Relaxed point defects in Ba3Sc2O5Cu2Te2 (I4/mmm)

Each is one defect in a periodic cell, named by the atoms that it adds and removes. Nearby atoms may have rearranged, and its site needn't be the most stable one. Unless it was free, the lattice is the bulk crystal's, which may come from another functional.

Ba in place of one Te atom (Ba16Cu10O25Sc10Te9, charge +4), loosely relaxed in r2SCAN:
70
Lattice="8.4724 4.2362 0 4.2362 -8.4724 0 2.1181 2.1181 -14.5458" pbc="T T T"
Sc 6.359 -6.359 -12.672
Sc 6.377 -2.134 -12.617
Sc 10.611 -2.107 -12.618
Sc 6.348 2.098 -12.617
Sc 10.582 2.125 -12.616
O 10.595 -4.241 -12.368
O 4.243 -2.124 -12.371
O 8.497 -2.122 -12.362
O 6.36 -0.02 -12.356
O 10.597 0.012 -12.357
O 8.462 2.112 -12.357
O 6.368 -4.263 -12.287
O 12.736 -2.114 -12.289
O 4.219 2.109 -12.289
O 10.586 4.254 -12.288
Ba 8.525 -4.208 -10.774
Ba 4.268 -0.052 -10.778
Ba 12.682 0.041 -10.775
Ba 8.429 4.205 -10.774
Ba 8.478 -0.009 -10.716
Te 6.392 -2.163 -9.028
Te 10.638 -2.087 -9.012
Te 6.306 2.076 -9.016
Te 10.552 2.157 -9.013
Ba 6.374 -6.356 -7.755
Cu 10.586 -4.236 -7.427
Cu 4.234 -2.1 -7.444
Cu 8.592 -2.07 -7.357
Cu 10.539 0.115 -7.353
Cu 6.409 -0.145 -7.335
Cu 8.327 2.052 -7.341
Cu 6.398 -3.354 -6.875
Cu 11.826 -2.076 -6.852
Cu 2.064 -0.897 -6.854
Cu 5.148 2.083 -6.837
Te 4.252 -4.208 -5.78
Te 8.498 -4.241 -5.768
Te 4.228 -0.025 -5.774
Te 8.476 -0.01 -5.765
Te 8.447 4.241 -5.76
Ba 6.37 -6.35 -3.819
Ba 2.12 -2.153 -3.84
Ba 6.368 -2.104 -3.829
Ba 10.572 -2.103 -3.836
Ba 6.375 2.1 -3.833
O 4.246 -6.353 -2.274
O 10.597 -4.237 -2.266
O 2.124 -0.006 -2.273
O 8.48 2.114 -2.256
O 6.37 -4.241 -2.24
O 4.24 -2.129 -2.244
O 8.479 -2.115 -2.231
O 6.355 -0.002 -2.227
O 10.597 -0.005 -2.218
O 4.245 2.112 -2.234
Sc 4.253 -4.243 -1.966
Sc 8.489 -4.235 -1.966
Sc 4.234 -0.014 -1.967
Sc 8.472 0.001 -1.96
Sc 8.477 4.239 -2
O 8.481 4.24 -0.054
Ba 6.379 -6.35 -0.035
O 4.259 -4.275 -0.017
O 8.515 -4.232 -0.018
Ba 2.13 -2.139 -0.04
Ba 6.363 -2.123 -0.015
Ba 10.591 -2.102 -0.04
O 4.203 -0.017 -0.017
O 8.468 0.031 -0.014
Ba 6.342 2.103 -0.041

Ba in place of one Te atom (Ba16Cu10O25Sc10Te9, charge -2), relaxed in r2SCAN:
70
Lattice="8.4724 4.2362 0 4.2362 -8.4724 0 2.1181 2.1181 -14.5458" pbc="T T T"
Ba 8.483 -4.255 -14.53
Sc 6.372 -6.382 -12.576
Sc 6.39 -2.15 -12.627
Sc 10.628 -2.177 -12.597
Sc 6.429 2.079 -12.591
Sc 10.619 2.089 -12.61
O 6.383 -4.255 -12.42
O 10.672 -4.289 -12.437
O 4.273 -2.162 -12.383
O 8.497 -2.176 -12.405
O 12.736 -2.147 -12.424
O 6.441 -0.052 -12.366
O 10.64 -0.03 -12.391
O 4.29 2.062 -12.426
O 8.54 2.065 -12.366
O 10.649 4.196 -12.391
Ba 4.31 -0.034 -10.751
Ba 12.75 0.012 -10.759
Ba 8.512 -4.362 -10.735
Ba 8.566 -0.126 -10.695
Ba 8.616 4.198 -10.713
Te 10.713 -2.231 -9.196
Te 6.679 1.973 -9.109
Te 10.686 2.058 -8.764
Te 6.444 -2.285 -8.658
Cu 4.375 2.099 -8.078
Cu 3.265 0.022 -7.926
Cu 8.027 -4.125 -7.754
Ba 5.667 -5.933 -7.736
Cu 10.419 -4.468 -7.582
Cu 5.803 0.015 -7.502
Cu 8.543 2.155 -7.263
Cu 4.32 -2.083 -7.066
Cu 10.485 0.026 -7.083
Cu 8.918 -2.025 -7.01
Cu 11.309 -2.255 -6.702
Te 8.39 4.265 -5.755
Te 8.256 0.077 -5.723
Te 4.092 -4.151 -5.457
Te 4.133 0.079 -5.436
Te 8.351 -4.189 -5.243
Ba 2.005 -2.072 -3.898
Ba 6.274 -2.05 -3.854
Ba 6.301 2.165 -3.891
Ba 6.25 -6.344 -3.78
Ba 10.487 -2.072 -3.779
O 4.16 -6.345 -2.162
O 4.168 -2.104 -2.17
O 2.064 0.013 -2.15
O 6.32 0.041 -2.163
O 10.527 0.051 -2.176
O 4.176 2.125 -2.154
O 8.413 2.146 -2.211
O 6.287 -4.21 -2.123
O 10.548 -4.223 -2.138
O 8.404 -2.074 -2.114
Sc 4.179 -4.199 -1.976
Sc 8.412 -4.224 -1.985
Sc 4.203 0.005 -1.976
Sc 8.424 0.034 -1.95
Sc 8.418 4.244 -1.941
O 4.197 -4.226 -0.019
O 8.46 -4.247 -0.011
Ba 2.117 -2.103 -0.016
Ba 6.359 -2.145 -0.015
Ba 10.574 -2.144 -0.014
O 4.264 -0.047 -0.005
O 8.476 0.028 -0.005
Ba 6.322 2.124 -0.029
O 8.461 4.214 -0.004

Ba in place of one Te atom (Ba16Cu10O25Sc10Te9, charge -4, atomic moments summing to 1.1 μB), loosely relaxed in r2SCAN:
70
Lattice="8.4724 4.2362 0 4.2362 -8.4724 0 2.1181 2.1181 -14.5458" pbc="T T T"
O 6.286 -2.042 -14.501
Ba 12.734 -0.06 -14.522
Ba 4.191 0 -14.525
Ba 8.485 -0.044 -14.541
O 10.603 2.057 -14.523
Ba 8.457 4.223 -14.543
O 10.579 6.271 -14.54
Sc 6.313 2.092 -12.656
Sc 10.502 -2.091 -12.59
Sc 10.557 2.101 -12.567
Sc 6.26 -6.388 -12.545
O 10.501 -4.256 -12.492
O 6.244 -4.234 -12.473
Sc 6.259 -2.089 -12.535
O 4.198 2.097 -12.504
O 8.382 -2.102 -12.443
O 12.618 -2.119 -12.447
O 10.497 0.004 -12.363
O 8.413 2.129 -12.402
O 10.508 4.204 -12.413
O 4.157 -2.122 -12.348
O 6.267 0.026 -12.346
Ba 8.365 -4.307 -10.947
Ba 8.301 0.146 -10.652
Ba 8.355 4.266 -10.724
Ba 12.616 -0.052 -10.63
Ba 4.091 0.083 -10.634
Te 10.159 -2.1 -9.306
Te 6.225 -2.025 -9.154
Cu 6.007 -6.702 -9.14
Te 10.451 2.097 -8.842
Te 6.229 2.263 -8.763
Cu 12.203 -2.174 -7.947
Ba 7.465 -4.691 -7.82
Cu 9.372 4.147 -7.771
Cu 4.191 -1.799 -7.506
Cu 5.867 0.078 -7.47
Cu 3.287 0.645 -7.488
Cu 10.648 -0.099 -7.368
Cu 11.141 -4.274 -7.175
Cu 9.689 -2.318 -6.723
Cu 5.597 -6.595 -6.619
Te 4.424 -4.307 -5.994
Te 8.46 -0.137 -5.883
Te 4.333 -0.153 -5.299
Te 8.613 4.098 -5.208
Te 8.773 -4.275 -5.054
Ba 2.193 -2.305 -3.935
Ba 6.46 -2.218 -3.879
Ba 6.448 -6.398 -3.754
Ba 10.78 -2.066 -3.843
Ba 6.5 1.949 -3.842
O 4.293 -2.2 -2.225
O 8.568 -2.152 -2.155
O 6.431 -0.115 -2.151
O 10.645 -0.043 -2.152
O 4.311 -6.379 -2.061
O 6.386 -4.266 -2.091
O 10.661 -4.294 -2.072
O 2.176 -0.088 -2.085
O 8.543 2.023 -2.132
O 4.326 2.051 -2.066
Sc 8.573 -4.264 -1.974
Sc 4.279 -0.09 -2.002
Sc 8.517 4.157 -1.963
Sc 4.282 -4.251 -1.882
Sc 8.523 -0.08 -1.919
Ba 6.354 -6.398 -0.061
O 8.453 -4.193 -0.003
O 4.287 -0.128 -0.038

Ba in place of one Te atom (Ba16Cu10O25Sc10Te9, charge +3, atomic moments summing to 0.3 μB), relaxed in r2SCAN:
70
Lattice="8.4724 4.2362 0 4.2362 -8.4724 0 2.1181 2.1181 -14.5458" pbc="T T T"
Sc 6.358 -6.358 -12.614
Sc 6.361 -2.119 -12.617
Sc 10.59 -2.124 -12.618
Sc 6.362 2.112 -12.618
Sc 10.59 2.112 -12.615
O 6.358 -4.235 -12.371
O 10.596 -4.242 -12.352
O 4.24 -2.122 -12.357
O 8.477 -2.126 -12.351
O 12.707 -2.123 -12.375
O 6.356 -0.003 -12.354
O 10.595 -0.005 -12.354
O 4.245 2.112 -12.374
O 10.591 4.227 -12.374
O 8.476 2.118 -12.35
Ba 8.48 -4.255 -10.76
Ba 4.231 -0.007 -10.766
Ba 12.715 -0.005 -10.766
Ba 8.474 4.244 -10.754
Ba 8.477 -0.004 -10.724
Te 6.375 -2.148 -9.038
Te 10.601 -2.099 -9.014
Te 6.344 2.079 -9.016
Te 10.569 2.132 -9.017
Ba 6.375 -6.349 -7.756
Cu 10.589 -4.242 -7.423
Cu 4.237 -2.099 -7.437
Cu 8.575 -2.047 -7.342
Cu 6.421 -0.183 -7.32
Cu 10.543 0.118 -7.339
Cu 8.354 2.064 -7.34
Cu 6.399 -3.323 -6.867
Cu 11.817 -2.082 -6.865
Cu 2.076 -0.894 -6.865
Cu 5.175 2.062 -6.842
Te 4.246 -4.206 -5.775
Te 8.503 -4.243 -5.769
Te 4.237 -0.032 -5.763
Te 8.45 4.242 -5.762
Te 8.481 0.003 -5.746
Ba 6.36 -6.356 -3.835
Ba 2.116 -2.139 -3.83
Ba 6.369 -2.105 -3.831
Ba 10.578 -2.112 -3.831
Ba 6.379 2.108 -3.824
O 4.245 -6.353 -2.26
O 6.362 -4.241 -2.258
O 4.241 -2.122 -2.255
O 2.124 0 -2.256
O 4.241 2.114 -2.258
O 10.595 -4.238 -2.249
O 8.477 -2.122 -2.243
O 6.361 -0.002 -2.242
O 10.597 -0.006 -2.237
O 8.481 2.113 -2.239
Sc 4.248 -4.236 -1.967
Sc 8.477 -4.243 -1.968
Sc 4.24 -0.004 -1.969
Sc 8.477 -0.006 -1.959
Sc 8.477 4.24 -1.971
Ba 6.354 -6.363 -0.002
O 4.252 -4.235 -0.023
O 8.467 -4.244 -0.024
Ba 2.118 -2.117 -0.012
Ba 6.36 -2.123 -0.008
Ba 10.599 -2.124 -0.009
O 0.007 0.002 -0.03
O 4.245 -0.005 -0.024
O 8.472 -0.011 -0.019
Ba 6.364 2.119 -0.008

Ba in place of one Te atom (Ba16Cu10O25Sc10Te9, charge +1, atomic moments summing to 0.4 μB), loosely relaxed in r2SCAN:
70
Lattice="8.4724 4.2362 0 4.2362 -8.4724 0 2.1181 2.1181 -14.5458" pbc="T T T"
Ba 8.461 -4.249 -14.528
Ba 4.231 0.015 -14.543
Ba 12.724 -0.017 -14.538
Ba 8.496 4.246 -14.534
Sc 6.36 -6.356 -12.575
Sc 6.355 -2.109 -12.616
Sc 10.586 -2.132 -12.615
Sc 6.368 2.124 -12.615
Sc 10.599 2.106 -12.616
O 6.356 -4.22 -12.427
O 10.596 -4.24 -12.383
O 4.241 -2.12 -12.386
O 8.47 -2.12 -12.37
O 12.698 -2.125 -12.43
O 6.357 0.008 -12.367
O 10.597 -0.013 -12.364
O 4.257 2.118 -12.426
O 8.486 2.114 -12.373
O 10.596 4.215 -12.427
Ba 8.454 -4.265 -10.734
Ba 4.211 0.012 -10.744
Ba 8.477 -0.001 -10.717
Ba 12.738 -0.022 -10.743
Ba 8.498 4.257 -10.729
Te 6.358 -2.099 -9.049
Te 10.583 -2.111 -9.024
Te 6.36 2.095 -9.036
Te 10.587 2.089 -9.027
Ba 6.382 -6.353 -7.779
Cu 10.591 -4.249 -7.426
Cu 4.239 -2.101 -7.369
Cu 8.568 -2.036 -7.298
Cu 10.552 0.165 -7.278
Cu 8.341 2.06 -7.292
Cu 6.371 -0.285 -7.199
Cu 6.405 -3.361 -6.907
Cu 2.075 -0.867 -6.909
Cu 11.765 -2.081 -6.841
Cu 5.236 2.033 -6.824
Te 4.269 -4.217 -5.774
Te 8.502 -4.249 -5.783
Te 8.461 4.239 -5.768
Te 4.199 -0.019 -5.74
Te 8.479 0.01 -5.718
Ba 6.357 -6.352 -3.859
Ba 6.368 -2.107 -3.858
Ba 2.118 -2.134 -3.843
Ba 10.584 -2.121 -3.849
Ba 6.376 2.119 -3.84
O 4.244 -6.352 -2.254
O 6.359 -4.241 -2.265
O 4.244 -2.117 -2.258
O 8.474 -2.125 -2.252
O 4.241 2.118 -2.262
O 10.595 -4.237 -2.227
O 2.127 0.006 -2.25
O 6.364 0.004 -2.241
O 10.598 -0.011 -2.238
O 8.485 2.114 -2.231
Sc 4.245 -4.232 -1.974
Sc 8.473 -4.241 -1.973
Sc 4.245 0.002 -1.976
Sc 8.481 -0.009 -1.969
Sc 8.48 4.24 -1.963
O 4.256 -4.212 -0.033
O 8.444 -4.238 -0.031
Ba 6.36 -2.119 -0.009
O 0.016 0.002 -0.028
O 4.261 -0.004 -0.033
O 8.473 -0.036 -0.029

Ba in place of one Te atom (Ba16Cu10O25Sc10Te9, charge -1, atomic moments summing to 0.4 μB), relaxed in r2SCAN:
70
Lattice="8.4724 4.2362 0 4.2362 -8.4724 0 2.1181 2.1181 -14.5458" pbc="T T T"
O 6.377 -2.107 -14.543
Ba 12.731 -0.018 -14.509
O 10.604 2.097 -14.537
Sc 6.377 -6.343 -12.587
Sc 6.403 -2.1 -12.6
Sc 10.61 -2.102 -12.597
Sc 6.418 2.127 -12.61
Sc 10.637 2.111 -12.593
O 6.382 -4.217 -12.385
O 10.667 -4.226 -12.4
O 12.726 -2.083 -12.427
O 6.436 0.011 -12.364
O 4.29 2.137 -12.429
O 8.535 2.118 -12.356
O 10.653 4.231 -12.421
O 4.285 -2.131 -12.345
O 8.502 -2.1 -12.336
O 10.653 0.01 -12.294
Ba 4.311 0.06 -10.776
Ba 8.582 4.259 -10.815
Ba 8.489 -4.279 -10.741
Ba 12.814 0.059 -10.658
Ba 8.522 0.008 -10.65
Te 10.689 -2.101 -9.07
Te 6.688 2.241 -8.976
Te 10.672 2.215 -8.752
Te 6.403 -2.049 -8.702
Cu 4.277 2.181 -8.138
Cu 3.639 -0.065 -7.893
Ba 5.602 -6.706 -7.803
Cu 7.445 -4.199 -7.84
Cu 9.943 -4.265 -7.633
Cu 6.012 0.231 -7.446
Cu 10.441 0 -7.271
Cu 8.603 2.172 -7.168
Cu 4.346 -2.226 -7.073
Cu 8.694 -2.122 -7.118
Cu 11.25 -2.351 -6.625
Te 4.146 -4.361 -5.699
Te 8.333 0.01 -5.734
Te 8.325 4.195 -5.519
Te 8.451 -4.242 -5.412
Te 4.172 -0.024 -5.394
Ba 2.062 -2.166 -3.911
Ba 6.317 -2.144 -3.902
Ba 6.31 2.089 -3.868
Ba 6.304 -6.373 -3.808
Ba 10.509 -2.094 -3.725
O 4.205 -6.36 -2.159
O 6.319 -4.243 -2.191
O 4.207 -2.146 -2.19
O 2.095 -0.028 -2.16
O 6.345 -0.016 -2.177
O 10.566 0.015 -2.154
O 4.2 2.111 -2.16
O 8.443 2.107 -2.185
O 10.563 -4.247 -2.111
O 8.419 -2.105 -2.145
Sc 8.443 -4.235 -1.97
Sc 4.222 -0.031 -1.994
Sc 8.449 4.222 -1.964
Sc 4.22 -4.234 -1.948
Sc 8.441 0.001 -1.94
Ba 6.346 2.135 -0.051
Ba 6.368 -6.377 -0.004
O 8.427 -4.207 0
Ba 2.114 -2.099 -0.035
Ba 6.36 -2.116 -0.019
O 0.013 -0.002 -0.01
O 4.279 -0.02 -0.018

Ba in place of one Cu atom (Ba16Cu9O25Sc10Te10, charge +1), relaxed in r2SCAN:
70
Lattice="8.4724 4.2362 0 4.2362 -8.4724 0 2.1181 2.1181 -14.5458" pbc="T T T"
O 6.363 -6.337 -14.503
Ba 8.476 -4.25 -14.535
O 10.572 -2.133 -14.544
Ba 12.725 0.011 -14.507
Sc 6.434 -2.145 -12.615
Sc 10.621 -2.132 -12.59
Sc 6.383 2.103 -12.631
Sc 10.607 2.101 -12.608
Sc 6.392 -6.405 -12.543
O 4.285 -2.178 -12.414
O 6.435 -0.016 -12.406
O 4.296 2.082 -12.39
O 10.632 4.18 -12.414
O 6.416 -4.253 -12.323
O 10.608 -4.257 -12.346
O 12.732 -2.152 -12.327
O 8.518 -2.132 -12.299
O 10.642 -0.023 -12.326
O 8.5 2.088 -12.343
Ba 4.377 -0.11 -10.821
Ba 8.541 -4.269 -10.692
Ba 8.531 0.029 -10.679
Ba 12.764 -0.007 -10.724
Ba 8.447 4.125 -10.699
Te 2.228 1.753 -9.374
Te 10.675 -2.1 -8.961
Te 6.53 -1.99 -8.883
Te 10.676 2.045 -8.856
Te 6.4 2.154 -8.783
Cu 4.219 1.345 -7.769
Cu 4.332 -1.48 -7.622
Cu 2.145 -0.048 -7.353
Cu 10.53 -4.15 -7.285
Cu 10.433 0.005 -7.285
Cu 8.565 2.15 -7.27
Ba 6.168 -4.632 -7.224
Cu 8.785 -2.125 -7.162
Cu 6.318 0.044 -7.178
Cu 11.805 -1.986 -6.703
Te 8.531 4.339 -5.801
Te 8.412 0.035 -5.682
Te 4.171 0.063 -5.57
Te 8.657 -4.151 -5.468
Te 3.859 -4.092 -5.322
Ba 6.337 -2.079 -3.874
Ba 6.391 2.154 -3.877
Ba 6.306 -6.316 -3.802
Ba 1.982 -1.997 -3.809
Ba 10.547 -2.095 -3.713
O 6.339 0.027 -2.258
O 4.228 2.145 -2.252
O 4.218 -6.332 -2.154
O 6.34 -4.202 -2.228
O 4.2 -2.076 -2.218
O 8.43 -2.096 -2.167
O 2.099 0.064 -2.166
O 10.588 -4.226 -2.139
O 10.55 0.052 -2.104
O 8.435 2.153 -2.147
Sc 4.213 -4.191 -1.974
Sc 8.46 -4.229 -1.959
Sc 4.242 0.034 -1.974
Sc 8.446 0.014 -1.94
Sc 8.449 4.275 -1.891
O 4.309 -4.239 -0.013
Ba 2.123 -2.123 -0.024
Ba 6.367 -2.125 -0.017
O 4.285 0.036 -0.028
O 8.412 -0.033 -0.001
Ba 6.373 2.136 -0.003

Ba in place of one Sc atom (Ba16Cu10O25Sc9Te10, charge -1), loosely relaxed in r2SCAN:
70
Lattice="8.4724 4.2362 0 4.2362 -8.4724 0 2.1181 2.1181 -14.5458" pbc="T T T"
Sc 6.362 -2.077 -12.636
Sc 10.556 -2.112 -12.641
Sc 6.401 2.113 -12.643
Sc 10.591 2.078 -12.648
O 10.597 -4.237 -12.518
O 4.239 -2.116 -12.528
Ba 6.35 -6.346 -12.426
O 8.494 -2.07 -12.376
O 6.41 -0.015 -12.366
O 10.548 0.017 -12.374
O 8.464 2.068 -12.375
O 6.371 -3.911 -11.925
O 12.386 -2.104 -11.921
O 4.559 2.102 -11.95
O 10.579 3.918 -11.947
Ba 8.557 -4.168 -10.59
Ba 4.301 -0.084 -10.587
Ba 8.485 0.005 -10.647
Ba 12.646 0.089 -10.578
Ba 8.401 4.161 -10.582
Te 6.37 -6.351 -8.79
Te 6.412 -2.106 -8.745
Te 10.596 -2.086 -8.712
Te 6.356 2.085 -8.712
Te 10.563 2.123 -8.708
Cu 6.352 -4.253 -7.257
Cu 4.272 -2.108 -7.253
Cu 10.581 -4.232 -7.219
Cu 8.509 -2.065 -7.18
Cu 12.758 -2.138 -7.244
Cu 6.369 -0.045 -7.182
Cu 10.516 0.034 -7.184
Cu 2.107 0.058 -7.227
Cu 4.211 2.097 -7.221
Cu 8.435 2.092 -7.17
Te 4.237 -4.229 -5.694
Te 8.457 -4.236 -5.679
Te 4.23 -0.019 -5.668
Te 8.471 4.245 -5.665
Te 8.445 -0.004 -5.589
Ba 6.372 -6.346 -3.988
Ba 2.128 -2.142 -3.987
Ba 10.597 -2.105 -3.99
Ba 6.327 2.118 -3.988
Ba 6.347 -2.14 -3.931
O 4.247 -6.337 -2.372
O 10.572 -4.235 -2.368
O 2.143 -0.005 -2.369
O 8.47 2.095 -2.375
O 4.228 -2.149 -2.26
O 8.485 -2.1 -2.262
O 6.33 0.006 -2.258
O 6.381 -4.253 -2.248
O 10.594 -0.006 -2.19
O 4.238 2.114 -2.195
Sc 8.476 4.232 -2.162
Sc 4.216 -0.034 -2.05
Sc 8.445 0.021 -2.065
Sc 4.265 -4.266 -2.048
Sc 8.499 -4.21 -2.049
O 8.479 4.228 -0.271
Ba 6.417 -6.339 -0.129
O 4.298 -4.351 -0.087
O 8.586 -4.179 -0.089
Ba 2.132 -2.172 -0.133
Ba 10.571 -2.059 -0.141
O 4.14 -0.064 -0.09
O 8.42 0.1 -0.099
Ba 6.303 2.094 -0.137
Ba 6.359 -2.119 -0.006

Cu in place of one O atom (Ba15Cu11O24Sc10Te10, charge +1), loosely relaxed in r2SCAN:
70
Lattice="8.4724 4.2362 0 4.2362 -8.4724 0 2.1181 2.1181 -14.5458" pbc="T T T"
Sc 10.626 -2.094 -12.606
Sc 6.415 -1.843 -12.609
Sc 2.179 1.831 -12.616
Sc 6.366 2.15 -12.605
Sc 10.639 2.052 -12.62
O 10.612 -4.215 -12.353
O 8.502 2.112 -12.375
Cu 5.811 -4.24 -12.283
O 4.33 -2.197 -12.298
O 8.489 -2.09 -12.333
O 12.775 -2.104 -12.312
O 10.614 -0.012 -12.262
O 4.233 2.111 -12.344
O 10.626 4.107 -12.257
O 6.373 0.101 -12.228
Ba 8.523 -4.24 -10.628
Ba 4.232 -0.032 -10.569
Ba 8.511 0.04 -10.584
Ba 8.446 4.212 -10.617
Ba 12.454 -0.007 -10.266
Te 6.339 -6.309 -8.933
Te 6.354 -2.147 -8.906
Te 6.312 2.072 -8.809
Te 10.521 -2.204 -8.705
Te 10.511 2.207 -8.691
Cu 6.41 -4.226 -7.287
Cu 12.779 -2.201 -7.286
Cu 4.294 -2.064 -7.278
Cu 6.384 -0.122 -7.27
Cu 4.137 2.174 -7.275
Cu 10.614 -4.368 -7.197
Cu 8.331 -2.076 -7.218
Cu 10.524 -0.003 -7.249
Cu 2.116 0.227 -7.224
Cu 8.344 2.117 -7.195
Te 4.244 -4.246 -5.786
Te 8.474 -4.219 -5.691
Te 4.251 0.037 -5.732
Te 8.455 0.003 -5.661
Te 8.493 4.239 -5.661
Ba 2.148 -2.118 -4.004
Ba 6.335 -2.12 -3.966
Ba 10.614 -2.115 -3.984
Ba 6.349 -6.359 -3.934
Ba 6.351 2.129 -3.948
O 6.362 -4.231 -2.252
O 4.235 -2.109 -2.284
O 8.478 -2.119 -2.267
O 10.609 -0.001 -2.259
O 8.491 2.105 -2.289
O 4.243 -6.354 -2.171
O 10.594 -4.231 -2.247
O 2.124 -0.012 -2.248
O 6.359 0.002 -2.221
O 4.236 2.118 -2.228
Sc 4.26 -4.223 -1.993
Sc 8.468 -4.24 -2.019
Sc 4.234 -0.001 -2.009
Sc 8.48 0.009 -2.042
Sc 8.48 4.215 -2.006
Ba 2.139 -2.128 -0.171
Ba 10.522 -2.13 -0.221
Ba 6.401 -2.073 -0.092
O 8.525 -0.03 -0.052
Ba 6.328 2.082 -0.077
Ba 6.372 -6.348 -0.042
O 8.496 -4.199 -0.034
O 4.283 -4.078 -0.026
O 4.229 -0.016 -0.032
O 8.498 4.081 -0.033

Cu in place of one O atom (Ba15Cu11O24Sc10Te10, charge -1, atomic moments summing to 1.1 μB), loosely relaxed in r2SCAN:
70
Lattice="8.4724 4.2362 0 4.2362 -8.4724 0 2.1181 2.1181 -14.5458" pbc="T T T"
Sc 10.583 -2.118 -12.631
Sc 6.368 -1.853 -12.626
Sc 2.095 1.856 -12.638
Sc 6.332 2.125 -12.634
Sc 10.605 2.107 -12.638
O 10.552 -4.246 -12.372
O 12.672 -2.205 -12.374
O 4.229 -2.031 -12.419
O 8.495 -2.034 -12.358
O 10.615 0.01 -12.362
O 4.229 2.033 -12.425
O 8.466 2.118 -12.37
O 6.382 0.118 -12.157
O 10.547 4.119 -12.176
Cu 6.328 -4.236 -12.056
Ba 4.225 0.001 -10.591
Ba 8.523 0.044 -10.604
Ba 8.406 4.195 -10.612
Ba 8.615 -4.252 -10.513
Ba 12.536 0.015 -10.495
Te 6.315 -6.318 -8.926
Te 6.366 -2.154 -8.925
Te 10.574 -2.128 -8.712
Te 6.328 2.028 -8.696
Te 10.588 2.215 -8.692
Cu 6.371 -4.228 -7.278
Cu 12.804 -2.217 -7.263
Cu 10.525 0.052 -7.251
Cu 4.052 2.115 -7.256
Cu 10.673 -4.297 -7.226
Cu 4.384 -2.101 -7.246
Cu 8.342 -2.054 -7.246
Cu 6.356 -0.239 -7.192
Cu 2.112 0.24 -7.183
Cu 8.447 2.104 -7.181
Te 4.237 -4.264 -5.74
Te 8.48 -4.224 -5.72
Te 4.232 0.009 -5.658
Te 8.468 -0.003 -5.626
Te 8.484 4.228 -5.611
Ba 2.134 -2.128 -3.989
Ba 6.347 -2.128 -3.976
Ba 6.341 2.117 -3.966
Ba 6.353 -6.343 -3.928
Ba 10.599 -2.114 -3.93
O 6.359 -4.228 -2.277
O 10.579 -4.239 -2.278
O 4.231 -2.104 -2.332
O 8.46 -2.117 -2.271
O 2.113 -0.007 -2.251
O 6.352 -0.002 -2.257
O 10.601 0.005 -2.251
O 4.245 2.12 -2.258
O 8.479 2.096 -2.328
O 4.238 -6.351 -2.171
Sc 4.25 -4.211 -2.006
Sc 8.47 -4.231 -2.021
Sc 4.232 -0.01 -2.04
Sc 8.474 0.005 -2.044
Sc 8.461 4.205 -2.029
O 8.466 -4.227 -0.056
O 4.281 -3.998 -0.071
Ba 2.11 -2.119 -0.13
Ba 6.406 -2.087 -0.074
O 4.246 -0.051 -0.065
O 8.456 0.043 -0.068
Ba 6.296 2.09 -0.069
O 8.428 4.014 -0.086
Ba 6.337 -6.37 -0.032
Ba 10.6 -2.123 -0.032

Cu in place of one O atom (Ba15Cu11O24Sc10Te10, charge -2, atomic moments summing to 0.6 μB), loosely relaxed in r2SCAN:
70
Lattice="8.4724 4.2362 0 4.2362 -8.4724 0 2.1181 2.1181 -14.5458" pbc="T T T"
Ba 12.736 0 -14.543
Sc 6.348 2.118 -12.656
Sc 10.594 2.111 -12.653
Sc 10.579 -2.116 -12.643
Sc 6.371 -1.897 -12.599
Sc 2.091 1.906 -12.617
O 10.572 -4.249 -12.407
O 12.668 -2.186 -12.362
O 8.504 -2.052 -12.363
O 4.215 -2.037 -12.433
O 10.599 0.012 -12.382
O 4.245 2.033 -12.449
O 8.467 2.118 -12.35
O 6.39 0.104 -12.197
O 10.542 4.137 -12.226
Cu 6.348 -4.227 -11.845
Ba 4.227 -0.002 -10.611
Ba 8.53 0.033 -10.605
Ba 8.403 4.195 -10.615
Ba 8.704 -4.288 -10.496
Ba 12.456 0.001 -10.478
Te 6.377 -2.235 -9.137
Te 6.309 -6.297 -9.036
Te 10.557 -2.129 -8.668
Te 6.324 1.961 -8.661
Te 10.611 2.248 -8.655
Cu 6.377 -4.213 -7.365
Cu 10.748 -4.352 -7.253
Cu 12.846 -2.204 -7.277
Cu 4.521 -2.078 -7.268
Cu 8.228 -2.076 -7.264
Cu 3.981 2.082 -7.271
Cu 6.363 -0.361 -7.151
Cu 10.47 0.086 -7.23
Cu 2.083 0.334 -7.164
Cu 8.458 2.098 -7.179
Te 4.243 -4.248 -5.785
Te 8.483 -4.234 -5.771
Te 4.21 0.023 -5.591
Te 8.471 0.014 -5.563
Te 8.485 4.223 -5.574
Ba 2.144 -2.121 -3.972
Ba 6.343 -2.138 -4.014
Ba 6.332 2.123 -3.971
Ba 6.345 -6.318 -3.93
Ba 10.596 -2.106 -3.932
O 10.576 -4.229 -2.28
O 4.234 -2.111 -2.292
O 8.447 -2.113 -2.282
O 6.35 0.002 -2.271
O 8.475 2.109 -2.257
O 4.234 -6.34 -2.184
O 6.357 -4.217 -2.249
O 2.107 0.002 -2.226
O 10.601 0.007 -2.24
O 4.253 2.139 -2.232
Sc 4.233 -0.003 -2.061
Sc 8.469 0.006 -2.055
Sc 4.249 -4.218 -1.985
Sc 8.469 -4.224 -2.018
Sc 8.458 4.221 -2.026
O 8.483 -4.206 -0.057
Ba 2.105 -2.116 -0.117
Ba 6.391 -2.097 -0.097
O 4.271 -0.047 -0.079
O 8.428 0.03 -0.076
Ba 6.31 2.102 -0.084
O 8.418 4.107 -0.069
Ba 6.323 -6.391 -0.013
O 4.268 -4.05 -0.046
